Relaxed structures: Fm-3m Co2FeAl(100) on P4mm PbTiO3(100)

1 cell of Co2FeAl(100) on 1 of PbTiO3(100), with [01-1] along [010]; the film is strained by +3.6% and −2.4% in the plane and −0.7% along its normal. The learned potential PET-MAD placed the film on the substrate, for up to three pairs of terminations. DFT then relaxed up to 6 Å on each side of the interface, with the rest of the substrate held and the rest of the film rigid, and the same atoms of each slab alone.

The interface (5 Al, 10 Co, 5 Fe, 15 O, 5 Pb and 5 Ti atoms), relaxed in r2SCAN+rVV10:
45
Lattice="3.8953 0 0 0 4.1329 0 0 0 46.08" pbc="T T F"
O 1.945 2.581 7.037
Pb 0.01 3.959 7.048
O 1.941 0.439 8.897
Ti 1.952 2.214 8.884
O 3.893 2.579 8.916
O 1.944 2.558 10.889
Pb 0.008 4.118 10.912
O 1.948 0.443 12.823
Ti 1.948 2.231 12.823
O 0 2.542 12.823
Pb 0 0.016 14.77
O 1.948 2.542 14.77
O 1.948 0.443 16.718
Ti 1.948 2.231 16.718
O 0 2.542 16.718
Pb 0 0.016 18.666
O 1.948 2.542 18.666
O 1.948 0.451 20.637
Ti 1.948 2.234 20.614
O 0 2.558 20.616
O 1.948 2.532 22.547
Pb 0 0.017 22.56
Ti 1.948 2.293 24.494
O 0 2.424 24.51
O 1.948 0.342 24.613
Al 1.948 0.28 26.447
Fe 0 2.372 26.508
Co 0 0.293 27.848
Co 1.948 2.352 27.775
Fe 1.948 0.293 29.283
Al 0 2.358 29.269
Co 0 0.292 30.664
Co 1.948 2.358 30.662
Al 1.948 0.292 32.085
Fe 0 2.358 32.085
Co 0 0.292 33.487
Co 1.948 2.358 33.487
Fe 1.948 0.292 34.889
Al 0 2.358 34.889
Co 0 0.292 36.291
Co 1.948 2.358 36.291
Al 1.948 0.292 37.692
Fe 0 2.358 37.692
Co 0 0.292 39.094
Co 1.948 2.358 39.094

The slab of P4mm PbTiO3(100) alone (15 O, 5 Pb and 5 Ti atoms), relaxed in r2SCAN+rVV10:
25
Lattice="3.8953 0 0 0 4.1329 0 0 0 30.72" pbc="T T F"
O 1.945 2.581 6.598
Pb 0.01 3.959 6.609
Ti 1.952 2.214 8.445
O 1.941 0.439 8.458
O 3.893 2.579 8.477
O 1.944 2.558 10.449
Pb 0.008 4.118 10.473
O 1.948 0.443 12.383
Ti 1.948 2.231 12.383
O 0 2.542 12.383
Pb 0 0.016 14.331
O 1.948 2.542 14.331
O 1.948 0.443 16.279
Ti 1.948 2.231 16.279
O 0 2.542 16.279
Pb 0 0.016 18.226
O 1.948 2.542 18.226
Ti 1.948 2.226 20.138
O 1.948 0.459 20.166
O 0 2.542 20.168
O 1.948 2.515 22.129
Pb 0.001 0.087 22.273
Ti 1.948 2.245 23.936
O 1.948 0.478 24.008
O 0.001 2.525 24.113

The strained slab of Fm-3m Co2FeAl(100) alone (5 Al, 10 Co and 5 Fe atoms), relaxed in r2SCAN+rVV10:
20
Lattice="3.8953 0 0 0 4.1329 0 0 0 25.92" pbc="T T F"
Al 1.946 0.305 6.589
Fe 3.893 2.372 6.688
Co 1.946 2.372 7.945
Co 3.893 0.306 7.955
Al 3.893 2.372 9.443
Fe 1.946 0.305 9.452
Co 3.893 0.305 10.821
Co 1.946 2.372 10.836
Al 1.946 0.306 12.259
Fe 3.893 2.372 12.259
Co 3.893 0.306 13.661
Co 1.946 2.372 13.661
Fe 1.946 0.306 15.063
Al 3.893 2.372 15.063
Co 3.893 0.306 16.465
Co 1.946 2.372 16.465
Al 1.946 0.306 17.866
Fe 3.893 2.372 17.866
Co 3.893 0.306 19.268
Co 1.946 2.372 19.268

The interface (5 Al, 10 Co, 5 Fe, 15 O, 5 Pb and 5 Ti atoms), relaxed in r2SCAN+rVV10:
45
Lattice="3.8953 0 0 0 4.1329 0 0 0 46.08" pbc="T T F"
O 1.945 2.581 7.074
Pb 0.01 3.959 7.085
O 1.941 0.439 8.934
Ti 1.952 2.214 8.921
O 3.893 2.579 8.953
O 1.944 2.558 10.925
Pb 0.008 4.118 10.949
O 1.948 0.443 12.859
Ti 1.948 2.231 12.859
O 0 2.542 12.859
Pb 0 0.016 14.807
O 1.948 2.542 14.807
O 1.948 0.443 16.755
Ti 1.948 2.231 16.755
O 0 2.542 16.755
Pb 0 0.016 18.702
O 1.948 2.542 18.702
O 0 2.551 20.645
O 1.948 0.45 20.663
Ti 1.947 2.234 20.653
Pb 0 0.056 22.587
O 1.948 2.519 22.582
O 1.947 0.388 24.517
Ti 1.948 2.301 24.542
O 0 2.47 24.519
Co 1.947 0.334 26.413
Co 0 2.385 26.378
Al 0 0.322 27.809
Fe 1.948 2.397 27.755
Co 1.947 0.322 29.192
Co 0 2.388 29.165
Fe 0 0.323 30.597
Al 1.948 2.389 30.593
Co 1.947 0.323 31.999
Co 0 2.389 31.999
Al 0 0.323 33.401
Fe 1.947 2.389 33.401
Co 1.947 0.323 34.803
Co 0 2.389 34.803
Fe 0 0.323 36.204
Al 1.947 2.389 36.204
Co 1.947 0.323 37.606
Co 0 2.389 37.606
Al 0 0.323 39.008
Fe 1.947 2.389 39.008

The strained slab of Fm-3m Co2FeAl(100) alone (5 Al, 10 Co and 5 Fe atoms), relaxed in r2SCAN+rVV10:
20
Lattice="3.8953 0 0 0 4.1329 0 0 0 25.92" pbc="T T F"
Co 1.947 0.318 6.496
Co 0 2.385 6.505
Al 0 0.318 7.997
Fe 1.947 2.385 8.044
Co 1.947 0.318 9.434
Co 0 2.385 9.42
Fe 0 0.318 10.85
Al 1.947 2.385 10.86
Co 1.947 0.318 12.259
Co 0 2.385 12.259
Al 0 0.318 13.661
Fe 1.947 2.385 13.661
Co 1.947 0.318 15.063
Co 0 2.385 15.063
Fe 0 0.318 16.465
Al 1.947 2.385 16.465
Co 1.947 0.318 17.866
Co 0 2.385 17.866
Al 0 0.318 19.268
Fe 1.947 2.385 19.268
